Relaxed surfaces of Ca3Sr2P2C3 (Pnma)

Miller indices refer to the conventional cell with roughly a = 7.5 Å, b = 14.4 Å, c = 7.5 Å. A slab's termination, or an adsorbate's site, needn't be the most stable one. Unless it was free, the lattice is the bulk crystal's, which may come from another functional.

A (010) slab (12 C, 12 Ca, 8 P and 8 Sr atoms), relaxed in RPBE:
40
Lattice="7.6954 0 0 0 7.6408 0 0 0 28.4979" pbc="T T F"
P 0.096 2.32 7.784
P 3.751 6.14 7.784
Sr 5.152 3.561 8.291
Sr 6.391 7.382 8.291
Ca 2.325 0.762 8.729
Ca 1.522 4.582 8.729
C 3.006 3.176 10.319
C 0.842 6.996 10.319
C 3.951 2.236 10.519
C 7.592 6.056 10.519
Ca 7.537 2.113 10.597
Ca 4.006 5.933 10.597
C 4.884 1.275 10.746
C 6.66 5.095 10.746
Ca 2.76 0.997 12.513
Ca 1.088 4.817 12.513
Sr 5.295 3.636 12.814
Sr 6.249 7.456 12.814
P 0.374 2.156 13.477
P 3.474 5.976 13.477
P 4.221 1.664 15.021
P 7.322 5.485 15.021
Sr 1.447 0.184 15.683
Sr 2.401 4.005 15.683
Ca 6.607 2.824 15.985
Ca 4.936 6.644 15.985
C 1.036 2.546 17.752
C 2.812 6.366 17.752
Ca 3.689 1.708 17.901
Ca 0.158 5.528 17.901
C 0.103 1.585 17.979
C 3.744 5.405 17.979
C 6.854 0.645 18.179
C 4.689 4.465 18.179
Ca 6.173 3.058 19.769
Ca 5.37 6.879 19.769
Sr 1.304 0.259 20.207
Sr 2.543 4.079 20.207
P 3.944 1.5 20.714
P 7.599 5.321 20.714
